Relaxed structures from a DFT study of these cases:
- Mo(C6H6)2 adsorbed on a full inhibitor layer of bis(dimethylamino)dimethylsilane (bound by SiMe2(NMe2)2 → SiC6H17N2* + ½ H2; 2.0 per nm²) on bare Mo(110)
- the reaction Mo(C6H6)2 → C12H11Mo* + H* (by C-H scission) at a full inhibitor layer of bis(dimethylamino)dimethylsilane (bound by SiMe2(NMe2)2 → SiC6H17N2* + ½ H2; 2.0 per nm²) on bare Mo(110)
- the reaction [C6H17N2Si]* + Mo(C6H6)2 → [C6H17N2Si]Mo(C6H6)* + C6H6 at a full inhibitor layer of bis(dimethylamino)dimethylsilane (bound by SiMe2(NMe2)2 → SiC6H17N2* + ½ H2; 2.0 per nm²) on bare Mo(110)
- Mo(C6H6)2 adsorbed on a full inhibitor layer of bis(dimethylamino)dimethylsilane (bound by SiMe2(NMe2)2 → SiC6H17N2* + ½ H2; 2.0 per nm²), less one molecule per cell, on bare Mo(110)
- the reaction Mo(C6H6)2 → C12H11Mo* + H* (by C-H scission) at a full inhibitor layer of bis(dimethylamino)dimethylsilane (bound by SiMe2(NMe2)2 → SiC6H17N2* + ½ H2; 2.0 per nm²), less one molecule per cell, on bare Mo(110)

They can include metastable forms and reference structures, such as a clean host or a free molecule. Learned potentials proposed many of the starting structures, and made any amorphous part.

A slab (C30H63Mo89N6Si3), relaxed in r2SCAN+rVV10 with the first 44 atoms held:
191
Lattice="12.9631 0 0 -6.1003 11.8623 0 0 0 30" pbc="T T F"
Mo 6.482 0 6
Mo 9.15 0.539 6
Mo 11.819 1.078 6
Mo 1.525 1.618 6
Mo 4.194 2.157 6
Mo 6.863 2.696 6
Mo 9.532 3.235 6
Mo -0.762 3.774 6
Mo 1.906 4.314 6
Mo 4.575 4.853 6
Mo 7.244 5.392 6
Mo -3.05 5.931 6
Mo -0.381 6.47 6
Mo 2.288 7.01 6
Mo 4.957 7.549 6
Mo 7.625 8.088 6
Mo -2.669 8.627 6
Mo 0 9.166 6
Mo 2.669 9.706 6
Mo 5.338 10.245 6
Mo -4.957 10.784 6
Mo -2.288 11.323 6
Mo 0 0 8.223
Mo 2.669 0.539 8.223
Mo 5.338 1.078 8.223
Mo 8.007 1.618 8.223
Mo 10.676 2.157 8.223
Mo 0.381 2.696 8.223
Mo 3.05 3.235 8.223
Mo 5.719 3.774 8.223
Mo 8.388 4.314 8.223
Mo -1.906 4.853 8.223
Mo 0.763 5.392 8.223
Mo 3.431 5.931 8.223
Mo 6.1 6.47 8.223
Mo 8.769 7.01 8.223
Mo -1.525 7.549 8.223
Mo 1.144 8.088 8.223
Mo 3.813 8.627 8.223
Mo 6.482 9.166 8.223
Mo -3.813 9.706 8.223
Mo -1.144 10.245 8.223
Mo 1.525 10.784 8.223
Mo 4.194 11.323 8.223
Mo 6.869 2.685 10.432
Mo -0.379 6.456 10.445
Mo 2.262 7.023 10.422
Mo 5.361 10.239 10.44
Mo -4.973 10.796 10.436
Mo 6.478 0.003 10.46
Mo 9.163 0.545 10.478
Mo 11.811 1.074 10.465
Mo 1.545 1.627 10.465
Mo 4.199 2.158 10.462
Mo 9.517 3.23 10.477
Mo -0.791 3.759 10.46
Mo 1.913 4.319 10.473
Mo 4.561 4.85 10.454
Mo 7.255 5.405 10.473
Mo -3.045 5.942 10.475
Mo 4.943 7.544 10.466
Mo 7.635 8.099 10.473
Mo -2.675 8.619 10.482
Mo -0.007 9.164 10.46
Mo 2.671 9.717 10.46
Mo -2.289 11.311 10.462
Mo 5.65 3.801 12.543
Mo 0.814 5.366 12.547
Mo 2.679 0.569 12.569
Mo 5.32 1.093 12.59
Mo 7.964 1.648 12.636
Mo 0.363 2.681 12.554
Mo 8.405 4.344 12.583
Mo -1.934 4.828 12.585
Mo 3.47 5.912 12.622
Mo 6.124 6.524 12.615
Mo -1.486 7.509 12.64
Mo 1.172 8.054 12.56
Mo 3.817 8.607 12.564
Mo 6.489 9.187 12.575
Mo -3.754 9.71 12.642
Mo -1.151 10.295 12.64
Mo 1.54 10.716 12.625
Mo 4.156 11.33 12.618
Mo 6.863 11.853 12.581
Mo 10.71 2.111 12.756
Mo 2.987 3.194 12.753
Mo 8.713 7.042 12.756
C 4.969 5.351 14.32
H 5.585 4.372 14.425
C -2.65 10.009 14.64
C 3.095 10.937 14.59
H 5.711 6.116 14.693
H -1.548 10.255 14.725
H 2.006 10.639 14.691
H -2.334 5.526 14.884
H 0.725 3.354 14.97
H 8.651 3.601 14.968
N -1.392 7.401 15.019
H 5.774 1.55 15.113
N 7.867 1.647 15.054
H 1.28 5.05 15.068
H -0.585 5.474 15.13
H 0.714 7.364 15.146
H 7.74 9.503 15.077
H 3.599 10.117 15.116
H 5.668 11.546 15.149
H -0.125 1.094 15.151
N 10.783 1.584 15.201
N 8.64 7.565 15.214
H 3.92 7.704 15.175
H 6.604 8.152 15.183
H -3.111 10.849 15.177
N 2.787 3.611 15.286
H 6.935 3.492 15.351
C -1.496 5.994 15.419
H 0.006 8.972 15.367
H 0.461 11.848 15.351
Si 9.281 0.658 15.512
H 2.251 1.599 15.505
C 7.904 3.034 15.535
C 1.406 4.046 15.484
Si -2.774 8.413 15.545
C 11.907 0.687 15.571
C 6.629 1.046 15.592
C -0.128 7.914 15.595
C 7.564 8.533 15.556
H 10.332 3.6 15.681
Si 3.938 4.911 15.788
H 9.039 5.566 15.831
H 7.347 6.023 15.812
H 3.941 1.928 15.862
H -0.96 3.134 15.9
C 2.932 2.316 15.976
C 10.975 2.799 16.017
C 8.354 6.376 16.044
C 3.521 7.633 16.193
H 2.658 8.308 16.255
H -1.64 5.87 16.505
N 3.125 6.271 16.483
H 8.124 3.101 16.613
H 1.128 4.077 16.551
H 7.494 8.672 16.643
H 12.011 0.622 16.664
H 6.556 1.189 16.68
H -0.101 7.76 16.683
H -4.84 11.763 16.776
H 5.471 3.24 16.936
H 4.285 8.005 16.899
H 2.681 2.394 17.045
H 10.796 2.604 17.084
H 8.398 6.618 17.115
C 4.973 4.176 17.18
C 9.18 0.391 17.38
C -2.626 8.526 17.417
H 5.744 4.9 17.463
H 2.281 11.54 17.601
H -1.859 9.252 17.695
C 2.553 6.158 17.81
C -4.689 11.412 17.79
H 4.007 11.821 17.766
H 3.419 0.36 17.942
H 1.663 6.792 17.9
H -2.357 7.57 17.876
H -3.554 8.864 17.881
H 6.307 10.497 17.949
H 8.976 1.3 17.954
H 2.244 5.133 18.023
H 4.362 3.993 18.069
H 0.093 3.098 18.183
C 7.248 10.69 18.452
C -3.465 11.671 18.45
H 3.259 6.464 18.598
H 11.148 1.816 19.169
C 0.181 2.676 19.178
H 2.215 3.38 19.491
C -0.9 1.949 19.734
Mo 0.948 0.605 19.765
C 7.456 10.218 19.772
C -3.261 11.206 19.772
C 1.379 2.836 19.917
H 6.669 9.677 20.285
H -2.327 11.414 20.281
C -4.28 10.477 20.432
C 12.179 1.379 21.025
C 1.496 2.271 21.212
H 11.354 0.816 21.444
H -4.128 10.133 21.449
C 0.413 1.544 21.766
H 2.417 2.383 21.772
H 0.504 1.104 22.752

A slab (C30H63Mo89N6Si3), relaxed in r2SCAN+rVV10 with the first 44 atoms held:
191
Lattice="12.9631 0 0 -6.1003 11.8623 0 0 0 30" pbc="T T F"
Mo 6.482 0 6
Mo 9.15 0.539 6
Mo 11.819 1.078 6
Mo 1.525 1.618 6
Mo 4.194 2.157 6
Mo 6.863 2.696 6
Mo 9.532 3.235 6
Mo -0.762 3.774 6
Mo 1.906 4.314 6
Mo 4.575 4.853 6
Mo 7.244 5.392 6
Mo -3.05 5.931 6
Mo -0.381 6.47 6
Mo 2.288 7.01 6
Mo 4.957 7.549 6
Mo 7.625 8.088 6
Mo -2.669 8.627 6
Mo 0 9.166 6
Mo 2.669 9.706 6
Mo 5.338 10.245 6
Mo -4.957 10.784 6
Mo -2.288 11.323 6
Mo 0 0 8.223
Mo 2.669 0.539 8.223
Mo 5.338 1.078 8.223
Mo 8.007 1.618 8.223
Mo 10.676 2.157 8.223
Mo 0.381 2.696 8.223
Mo 3.05 3.235 8.223
Mo 5.719 3.774 8.223
Mo 8.388 4.314 8.223
Mo -1.906 4.853 8.223
Mo 0.763 5.392 8.223
Mo 3.431 5.931 8.223
Mo 6.1 6.47 8.223
Mo 8.769 7.01 8.223
Mo -1.525 7.549 8.223
Mo 1.144 8.088 8.223
Mo 3.813 8.627 8.223
Mo 6.482 9.166 8.223
Mo -3.813 9.706 8.223
Mo -1.144 10.245 8.223
Mo 1.525 10.784 8.223
Mo 4.194 11.323 8.223
Mo 6.87 2.685 10.432
Mo -0.378 6.456 10.445
Mo 2.262 7.023 10.422
Mo 5.36 10.238 10.44
Mo -4.972 10.796 10.437
Mo 6.479 0.003 10.46
Mo 9.163 0.545 10.478
Mo 11.811 1.074 10.465
Mo 1.545 1.627 10.465
Mo 4.199 2.158 10.461
Mo 9.516 3.23 10.478
Mo -0.79 3.759 10.461
Mo 1.913 4.319 10.472
Mo 4.561 4.85 10.454
Mo 7.256 5.405 10.473
Mo -3.044 5.942 10.475
Mo 4.943 7.544 10.467
Mo 7.635 8.099 10.473
Mo -2.675 8.619 10.482
Mo -0.007 9.164 10.46
Mo 2.671 9.717 10.459
Mo -2.288 11.311 10.462
Mo 5.651 3.802 12.543
Mo 0.814 5.366 12.548
Mo 2.679 0.57 12.568
Mo 5.32 1.094 12.59
Mo 7.964 1.649 12.637
Mo 0.364 2.682 12.554
Mo 8.404 4.345 12.583
Mo -1.933 4.828 12.584
Mo 3.471 5.914 12.623
Mo 6.124 6.523 12.617
Mo -1.486 7.509 12.641
Mo 1.172 8.055 12.56
Mo 3.816 8.606 12.564
Mo 6.489 9.187 12.575
Mo -3.754 9.709 12.642
Mo -1.152 10.296 12.639
Mo 1.541 10.716 12.625
Mo 4.157 11.331 12.618
Mo 6.862 11.852 12.581
Mo 2.986 3.192 12.75
Mo 10.709 2.112 12.756
Mo 8.714 7.043 12.758
C 4.967 5.348 14.322
H 5.572 4.361 14.426
C -2.653 10.016 14.638
C 3.095 10.938 14.589
H 5.715 6.104 14.697
H -1.551 10.265 14.724
H 2.007 10.639 14.691
H -2.318 5.53 14.892
H 0.725 3.337 14.965
H 8.645 3.602 14.971
H 1.274 5.037 15.046
N -1.389 7.412 15.021
H 5.771 1.55 15.114
N 7.865 1.646 15.054
H 0.718 7.387 15.138
H 7.74 9.506 15.086
H 3.601 10.118 15.115
H -0.127 1.102 15.15
N 10.78 1.588 15.201
H -0.571 5.491 15.153
N 8.642 7.568 15.215
H 3.922 7.706 15.185
H 6.605 8.152 15.184
H -3.115 10.856 15.174
H 5.67 11.553 15.156
N 2.785 3.607 15.285
H 0.458 11.847 15.347
H 6.931 3.491 15.354
C -1.487 6.007 15.43
H 0.002 8.991 15.363
Si 9.28 0.659 15.511
H 2.254 1.594 15.495
C 7.9 3.033 15.538
C 1.401 4.038 15.474
Si -2.773 8.42 15.544
C 11.907 0.696 15.574
C 6.627 1.044 15.591
C -0.125 7.932 15.591
C 7.565 8.533 15.559
H 10.328 3.607 15.671
Si 3.932 4.91 15.788
H 9.043 5.567 15.823
H 7.352 6.025 15.816
H 3.94 1.927 15.866
H -0.966 3.139 15.907
C 2.93 2.312 15.973
C 10.967 2.806 16.016
C 8.36 6.377 16.043
C 3.515 7.63 16.199
H 2.653 8.308 16.257
H 1.119 4.079 16.539
H -1.64 5.89 16.516
N 3.112 6.268 16.478
H 8.121 3.099 16.616
H 7.493 8.667 16.648
H 12.012 0.637 16.666
H 6.554 1.184 16.68
H -0.092 7.777 16.678
H -4.79 11.817 16.784
H 5.471 3.246 16.938
H 4.274 7.996 16.914
H 2.67 2.386 17.041
H 10.779 2.614 17.082
H 8.41 6.616 17.115
C 4.964 4.178 17.183
C 9.178 0.391 17.378
C -2.626 8.536 17.417
H 5.728 4.906 17.474
H 2.277 11.541 17.598
H -1.848 9.252 17.693
C 2.526 6.15 17.799
C -4.674 11.439 17.793
H 4.004 11.819 17.765
H 1.628 6.775 17.879
H -2.372 7.577 17.878
H -3.55 8.888 17.879
H 6.31 10.546 17.866
H 3.437 0.361 18.032
H 8.975 1.299 17.953
H 2.225 5.122 18.008
H 4.349 3.986 18.067
H 0.022 3.078 18.196
C 7.235 10.716 18.405
C -3.468 11.668 18.5
H 3.221 6.463 18.595
H 11.101 1.792 19.222
C 0.13 2.659 19.189
H 2.166 3.374 19.459
C 7.39 10.213 19.721
Mo 0.915 0.596 19.774
C -0.937 1.93 19.768
C -3.313 11.168 19.816
C 1.342 2.827 19.903
H 6.58 9.671 20.193
C -4.364 10.439 20.425
H -2.395 11.352 20.361
C 12.169 1.371 21.062
C 1.485 2.272 21.199
H -4.25 10.067 21.436
H 11.355 0.806 21.501
H 2.414 2.395 21.742
C 0.416 1.544 21.778
H 0.526 1.115 22.767

A slab (C18H51Mo88N6Si3), relaxed in r2SCAN+rVV10 with the first 44 atoms held:
166
Lattice="12.9631 0 0 -6.1003 11.8623 0 0 0 27.5" pbc="T T F"
Mo 6.482 0 6
Mo 9.15 0.539 6
Mo 11.819 1.078 6
Mo 1.525 1.618 6
Mo 4.194 2.157 6
Mo 6.863 2.696 6
Mo 9.532 3.235 6
Mo -0.762 3.774 6
Mo 1.906 4.314 6
Mo 4.575 4.853 6
Mo 7.244 5.392 6
Mo -3.05 5.931 6
Mo -0.381 6.47 6
Mo 2.288 7.01 6
Mo 4.957 7.549 6
Mo 7.625 8.088 6
Mo -2.669 8.627 6
Mo 0 9.166 6
Mo 2.669 9.706 6
Mo 5.338 10.245 6
Mo -4.957 10.784 6
Mo -2.288 11.323 6
Mo 0 0 8.223
Mo 2.669 0.539 8.223
Mo 5.338 1.078 8.223
Mo 8.007 1.618 8.223
Mo 10.676 2.157 8.223
Mo 0.381 2.696 8.223
Mo 3.05 3.235 8.223
Mo 5.719 3.774 8.223
Mo 8.388 4.314 8.223
Mo -1.906 4.853 8.223
Mo 0.763 5.392 8.223
Mo 3.431 5.931 8.223
Mo 6.1 6.47 8.223
Mo 8.769 7.01 8.223
Mo -1.525 7.549 8.223
Mo 1.144 8.088 8.223
Mo 3.813 8.627 8.223
Mo 6.482 9.166 8.223
Mo -3.813 9.706 8.223
Mo -1.144 10.245 8.223
Mo 1.525 10.784 8.223
Mo 4.194 11.323 8.223
Mo 4.195 2.157 10.443
Mo 6.864 2.706 10.449
Mo -0.383 6.465 10.439
Mo 5.352 10.229 10.441
Mo -4.972 10.796 10.438
Mo 6.488 0.009 10.454
Mo 9.162 0.545 10.48
Mo 11.809 1.072 10.474
Mo 1.532 1.612 10.455
Mo 9.524 3.229 10.472
Mo -0.784 3.759 10.458
Mo 1.904 4.317 10.454
Mo 4.582 4.857 10.468
Mo 7.278 5.407 10.463
Mo -3.043 5.94 10.477
Mo 2.284 7.011 10.46
Mo 4.942 7.543 10.466
Mo 7.631 8.084 10.482
Mo -2.679 8.621 10.476
Mo 0.001 9.159 10.46
Mo 2.668 9.723 10.452
Mo -2.28 11.315 10.456
Mo 5.674 3.792 12.546
Mo -0.002 0.003 12.579
Mo 2.675 0.578 12.573
Mo 5.323 1.103 12.582
Mo 7.975 1.655 12.63
Mo 0.4 2.711 12.572
Mo 3.055 3.239 12.607
Mo 8.408 4.353 12.601
Mo -1.916 4.824 12.582
Mo 0.793 5.358 12.56
Mo 6.067 6.491 12.626
Mo -1.499 7.511 12.638
Mo 1.137 8.065 12.572
Mo 3.843 8.562 12.595
Mo 6.517 9.221 12.561
Mo -3.754 9.72 12.618
Mo -1.149 10.324 12.616
Mo 1.537 10.733 12.629
Mo 4.132 11.298 12.629
Mo 10.73 2.123 12.726
Mo 3.403 5.896 12.687
Mo 8.709 7.063 12.758
C 4.345 6.876 14.469
H 5.489 6.812 14.577
H 4.126 7.979 14.625
C -2.647 10.113 14.593
C 3.013 11.057 14.613
H -1.557 10.404 14.685
H 1.898 10.88 14.698
H 8.917 3.678 14.834
H 5.654 11.505 14.924
N 7.938 1.819 15.016
H 7.15 3.762 15.039
H -2.178 5.582 14.994
N -1.343 7.519 15.009
H 7.791 9.619 15.04
H -0.052 0.995 15.068
N 10.879 1.587 15.144
H 5.831 1.842 15.139
H 0.77 7.536 15.092
H -3.132 10.947 15.119
H -0.424 5.65 15.21
N 8.68 7.677 15.193
H 6.649 8.269 15.191
H 0.021 9.149 15.211
H 3.417 10.202 15.164
C 11.951 0.598 15.431
C 8.054 3.239 15.362
H 6.553 0.261 15.468
Si 9.313 0.786 15.509
H 4.8 3.939 15.501
H 2.129 4.197 15.48
C -1.366 6.129 15.487
C -0.076 8.106 15.511
Si -2.735 8.525 15.514
C 7.614 8.656 15.53
C 6.676 1.332 15.624
H -0.751 3.135 15.609
H 10.522 3.574 15.826
H 9.09 5.687 15.812
H 7.387 6.131 15.755
C 11.24 2.772 15.953
C 8.386 6.486 16.016
Si 4.045 6.182 16.202
H 4.593 9.081 16.226
H 8.179 3.401 16.446
C 4.938 4.551 16.399
H 12.046 0.414 16.512
H 0.759 4.595 16.515
C 1.853 4.575 16.469
H 6.006 4.696 16.558
H -1.489 6.064 16.581
H -0.009 8.021 16.603
H 7.548 8.805 16.617
H 6.644 1.56 16.698
N 2.389 5.907 16.688
H 11.311 2.516 17.019
H 8.401 6.726 17.088
H 2.193 3.85 17.228
H 4.545 3.982 17.246
N 4.787 7.299 17.32
C 4.653 8.736 17.258
C 9.236 0.613 17.382
C -2.608 8.737 17.381
H -1.747 9.363 17.624
H 8.368 0.018 17.671
H 5.528 9.22 17.711
H 10.119 0.095 17.764
H 3.767 9.117 17.794
H -3.49 9.246 17.777
H 9.167 1.573 17.902
C 1.916 6.455 17.945
H -2.499 7.795 17.926
H 0.819 6.451 17.965
H 2.246 7.485 18.076
H 5.206 5.776 18.707
C 5.139 6.863 18.657
H 2.252 5.874 18.821
H 6.115 7.275 18.95
H 4.408 7.191 19.413

A slab (C30H63Mo89N6Si3), relaxed in r2SCAN+rVV10 with the first 44 atoms held:
191
Lattice="12.9631 0 0 -6.1003 11.8623 0 0 0 30" pbc="T T F"
Mo 6.482 0 6
Mo 9.15 0.539 6
Mo 11.819 1.078 6
Mo 1.525 1.618 6
Mo 4.194 2.157 6
Mo 6.863 2.696 6
Mo 9.532 3.235 6
Mo -0.762 3.774 6
Mo 1.906 4.314 6
Mo 4.575 4.853 6
Mo 7.244 5.392 6
Mo -3.05 5.931 6
Mo -0.381 6.47 6
Mo 2.288 7.01 6
Mo 4.957 7.549 6
Mo 7.625 8.088 6
Mo -2.669 8.627 6
Mo 0 9.166 6
Mo 2.669 9.706 6
Mo 5.338 10.245 6
Mo -4.957 10.784 6
Mo -2.288 11.323 6
Mo 0 0 8.223
Mo 2.669 0.539 8.223
Mo 5.338 1.078 8.223
Mo 8.007 1.618 8.223
Mo 10.676 2.157 8.223
Mo 0.381 2.696 8.223
Mo 3.05 3.235 8.223
Mo 5.719 3.774 8.223
Mo 8.388 4.314 8.223
Mo -1.906 4.853 8.223
Mo 0.763 5.392 8.223
Mo 3.431 5.931 8.223
Mo 6.1 6.47 8.223
Mo 8.769 7.01 8.223
Mo -1.525 7.549 8.223
Mo 1.144 8.088 8.223
Mo 3.813 8.627 8.223
Mo 6.482 9.166 8.223
Mo -3.813 9.706 8.223
Mo -1.144 10.245 8.223
Mo 1.525 10.784 8.223
Mo 4.194 11.323 8.223
Mo 6.852 2.701 10.441
Mo 7.276 5.402 10.447
Mo -0.374 6.459 10.437
Mo 2.665 9.726 10.447
Mo 5.358 10.234 10.437
Mo 6.471 0.01 10.464
Mo 9.157 0.539 10.47
Mo 11.799 1.071 10.456
Mo 1.519 1.605 10.466
Mo 4.167 2.136 10.487
Mo 9.522 3.23 10.462
Mo -0.781 3.758 10.453
Mo 1.919 4.316 10.459
Mo 4.583 4.855 10.47
Mo -3.043 5.936 10.469
Mo 2.296 7.015 10.453
Mo 4.949 7.547 10.455
Mo 7.639 8.089 10.477
Mo -2.675 8.622 10.467
Mo -0.003 9.165 10.453
Mo -4.954 10.817 10.46
Mo -2.293 11.306 10.487
Mo 0.389 2.708 12.547
Mo 5.683 3.792 12.544
Mo 0.819 5.358 12.518
Mo 6.503 9.191 12.547
Mo 12.926 0.006 12.609
Mo 5.328 1.082 12.611
Mo 7.972 1.654 12.607
Mo 3.077 3.237 12.626
Mo 8.4 4.343 12.585
Mo -1.936 4.813 12.585
Mo 6.084 6.479 12.606
Mo -1.491 7.503 12.565
Mo 1.146 8.093 12.561
Mo 3.852 8.559 12.588
Mo -1.146 10.313 12.648
Mo 1.532 10.722 12.634
Mo 4.118 11.303 12.614
Mo 10.716 2.124 12.686
Mo 3.452 5.935 12.708
Mo 8.712 7.032 12.721
Mo -3.724 9.704 12.669
Mo 2.658 0.639 12.864
H -4.664 11.169 13.625
H 5.615 6.838 14.547
C 4.475 6.972 14.472
H 1.783 5.814 14.627
H 4.364 8.103 14.584
C -2.55 9.847 14.648
C 2.988 11.062 14.602
H -0.137 0.841 14.739
H -0.571 5.303 14.742
H -1.465 10.146 14.729
H 1.885 10.834 14.713
H 8.938 3.735 14.778
H -2.345 5.44 14.767
H 0.795 7.449 14.761
N -1.323 7.268 14.873
H 6.757 8.366 14.909
H 5.48 11.42 14.9
N 7.972 1.869 14.956
H 7.163 3.795 15.003
N 10.852 1.57 15.07
H 5.876 1.934 15.055
H 3.447 10.225 15.133
C 2.787 1.21 15.156
H 0.998 2.429 15.213
C -1.41 5.848 15.193
N 8.703 7.55 15.184
H -3.051 10.64 15.206
C 11.899 0.54 15.268
C 8.082 3.283 15.309
H 8.001 9.581 15.27
H 6.573 0.336 15.392
H 2.55 4.441 15.417
C -0.044 7.81 15.382
H -0.039 8.898 15.354
Si 9.296 0.797 15.474
C 6.708 1.406 15.546
H -0.817 3.167 15.508
H 7.446 5.92 15.516
Si -2.658 8.256 15.523
C 7.663 8.569 15.493
C 1.932 5.32 15.618
H 4.526 0.05 15.752
C 1.869 2.108 15.782
C 11.237 2.72 15.914
H 10.464 3.48 15.918
H 9.133 5.602 15.905
H 4.877 4.14 15.99
H 0.961 4.967 15.963
C 8.347 6.348 15.952
C 3.829 0.815 16.063
H 12.185 0.463 16.318
H -1.405 5.647 16.278
Si 4.208 6.491 16.277
H 8.213 3.438 16.393
H 0.169 7.468 16.398
N 2.51 6.262 16.545
H 7.375 8.51 16.549
H 6.668 1.642 16.616
C 5.124 4.925 16.712
H 6.206 5.029 16.736
H 3.096 8.923 16.762
H 11.431 2.405 16.948
C 2.076 2.74 17.039
H 8.16 6.591 17.007
H 4.539 9.83 17.246
C 9.209 0.666 17.349
C 4.102 1.456 17.3
H 6.495 10.514 17.344
H 1.35 3.448 17.419
N 4.692 7.717 17.392
C -2.337 8.162 17.387
C 3.93 8.944 17.469
H 8.335 0.082 17.648
Mo 2.042 0.592 17.605
H -1.554 7.433 17.605
H 10.085 0.144 17.741
H 4.806 4.579 17.698
C 3.241 2.462 17.786
H -1.989 9.129 17.756
H -4.337 9.383 17.843
H 4.958 1.154 17.894
H 9.151 1.635 17.853
H 0.947 6.124 17.943
C 2.044 6.15 17.916
H -3.2 7.87 17.986
C 7.191 10.972 18.036
C -4.552 10.324 18.315
H 12.053 0.864 18.442
H 2.399 5.248 18.439
H 6.142 6.606 18.423
H 2.37 7.016 18.493
C 5.568 7.525 18.527
H 3.507 9.09 18.475
C 0.031 0.361 18.633
H 6.276 8.357 18.635
H 3.436 2.958 18.73
C -3.603 10.912 19.188
H -2.667 10.414 19.409
C 0.956 0.93 19.545
H 5.001 7.463 19.471
C 2.178 0.279 19.823
H 0.747 1.896 19.991
H 2.901 0.752 20.478

A slab (C30H63Mo89N6Si3), relaxed in r2SCAN+rVV10 with the first 44 atoms held:
191
Lattice="12.9631 0 0 -6.1003 11.8623 0 0 0 30" pbc="T T F"
Mo 6.482 0 6
Mo 9.15 0.539 6
Mo 11.819 1.078 6
Mo 1.525 1.618 6
Mo 4.194 2.157 6
Mo 6.863 2.696 6
Mo 9.532 3.235 6
Mo -0.762 3.774 6
Mo 1.906 4.314 6
Mo 4.575 4.853 6
Mo 7.244 5.392 6
Mo -3.05 5.931 6
Mo -0.381 6.47 6
Mo 2.288 7.01 6
Mo 4.957 7.549 6
Mo 7.625 8.088 6
Mo -2.669 8.627 6
Mo 0 9.166 6
Mo 2.669 9.706 6
Mo 5.338 10.245 6
Mo -4.957 10.784 6
Mo -2.288 11.323 6
Mo 0 0 8.223
Mo 2.669 0.539 8.223
Mo 5.338 1.078 8.223
Mo 8.007 1.618 8.223
Mo 10.676 2.157 8.223
Mo 0.381 2.696 8.223
Mo 3.05 3.235 8.223
Mo 5.719 3.774 8.223
Mo 8.388 4.314 8.223
Mo -1.906 4.853 8.223
Mo 0.763 5.392 8.223
Mo 3.431 5.931 8.223
Mo 6.1 6.47 8.223
Mo 8.769 7.01 8.223
Mo -1.525 7.549 8.223
Mo 1.144 8.088 8.223
Mo 3.813 8.627 8.223
Mo 6.482 9.166 8.223
Mo -3.813 9.706 8.223
Mo -1.144 10.245 8.223
Mo 1.525 10.784 8.223
Mo 4.194 11.323 8.223
Mo 6.853 2.702 10.44
Mo -0.375 6.461 10.437
Mo 2.668 9.726 10.445
Mo 5.361 10.235 10.44
Mo 6.475 0.009 10.463
Mo 9.163 0.54 10.47
Mo 11.81 1.077 10.46
Mo 1.52 1.614 10.456
Mo 4.163 2.13 10.486
Mo 9.523 3.23 10.463
Mo -0.782 3.762 10.453
Mo 1.918 4.318 10.455
Mo 4.586 4.854 10.469
Mo 7.275 5.404 10.45
Mo -3.046 5.938 10.472
Mo 2.294 7.014 10.452
Mo 4.945 7.543 10.454
Mo 7.632 8.089 10.477
Mo -2.674 8.625 10.466
Mo -0.001 9.165 10.452
Mo -4.945 10.829 10.465
Mo -2.288 11.309 10.483
Mo 5.685 3.788 12.543
Mo 0.818 5.357 12.519
Mo 0.024 0.046 12.612
Mo 5.327 1.073 12.604
Mo 7.971 1.653 12.606
Mo 0.393 2.704 12.555
Mo 3.066 3.23 12.604
Mo 8.4 4.338 12.588
Mo -1.935 4.816 12.587
Mo 6.094 6.5 12.609
Mo -1.493 7.504 12.569
Mo 1.144 8.09 12.56
Mo 3.854 8.563 12.587
Mo 6.502 9.209 12.555
Mo -3.735 9.71 12.638
Mo -1.149 10.311 12.647
Mo 1.533 10.724 12.628
Mo 4.119 11.308 12.61
Mo 10.72 2.123 12.69
Mo 3.459 5.938 12.705
Mo 8.706 7.028 12.732
Mo 2.672 0.662 12.92
H 7.583 10.364 13.625
C 4.474 6.973 14.471
H 1.726 5.779 14.641
H 5.615 6.852 14.551
H 4.35 8.103 14.588
C -2.605 9.852 14.605
C 2.996 11.053 14.593
H -1.533 10.197 14.707
H 1.893 10.821 14.702
H -0.14 0.855 14.763
H 8.892 3.704 14.768
H -0.498 5.364 14.824
H -2.268 5.451 14.775
H 0.818 7.501 14.766
N -1.301 7.308 14.885
N 7.943 1.836 14.956
H 7.118 3.757 15.015
H 5.488 11.434 14.957
N 10.842 1.58 15.073
H 5.845 1.877 15.069
H 6.773 8.323 15.085
H 3.458 10.216 15.121
H -3.146 10.636 15.141
C 2.756 1.129 15.247
C -1.364 5.892 15.231
N 8.732 7.498 15.224
C 11.898 0.564 15.3
H 1.028 2.435 15.315
C 8.044 3.249 15.309
H -0.029 8.958 15.332
H 6.559 0.288 15.401
H 2.573 4.429 15.39
C -0.026 7.87 15.379
Si 9.29 0.788 15.469
H -0.826 3.173 15.518
Si -2.658 8.277 15.519
H 8.009 9.503 15.527
C 6.686 1.359 15.554
C 1.928 5.282 15.622
H 7.476 5.883 15.599
C 7.69 8.47 15.661
H 9.181 5.497 15.754
H -1.625 11.787 15.826
C 1.895 2.085 15.872
C 11.209 2.746 15.904
H 10.446 3.514 15.86
H 4.871 4.129 15.995
H 0.986 4.885 15.997
C 8.438 6.257 15.95
C 3.803 0.713 16.138
H -1.403 5.715 16.32
Si 4.197 6.48 16.273
H 12.185 0.519 16.352
H 8.189 3.406 16.391
H 0.194 7.545 16.401
N 2.5 6.237 16.538
H 6.652 1.596 16.624
C 5.114 4.917 16.714
H 6.196 5.021 16.746
H 7.448 8.304 16.716
H 3.069 8.907 16.753
H 11.364 2.454 16.951
H 8.383 6.427 17.036
C 2.152 2.723 17.116
H 4.508 9.818 17.236
C 9.204 0.649 17.343
C 4.115 1.345 17.369
N 4.667 7.707 17.393
C -2.335 8.297 17.382
H 6.435 10.538 17.435
H 1.466 3.468 17.498
C 3.901 8.932 17.462
H 8.339 0.051 17.639
H -1.465 7.689 17.638
H 10.088 0.139 17.734
Mo 2.015 0.578 17.694
H 4.789 4.575 17.699
H -2.132 9.317 17.714
H 9.131 1.616 17.851
C 3.305 2.39 17.859
H 0.929 6.092 17.925
C 2.024 6.157 17.908
H 4.965 1.007 17.954
H -3.164 7.911 17.978
H -4.428 9.379 18.014
C 7.126 11.002 18.13
H 6.143 6.622 18.415
H 12.019 0.931 18.454
H 2.408 5.29 18.468
H 2.311 7.056 18.457
C 5.529 7.514 18.537
H 3.475 9.083 18.466
C -4.636 10.339 18.452
C -0.021 0.414 18.683
H 6.201 8.369 18.68
H 3.532 2.885 18.797
C -3.695 10.932 19.331
H 4.952 7.402 19.47
C 0.897 0.993 19.596
H -2.775 10.419 19.584
C 2.098 0.322 19.923
H 0.701 1.978 20.005
H 2.816 0.799 20.581
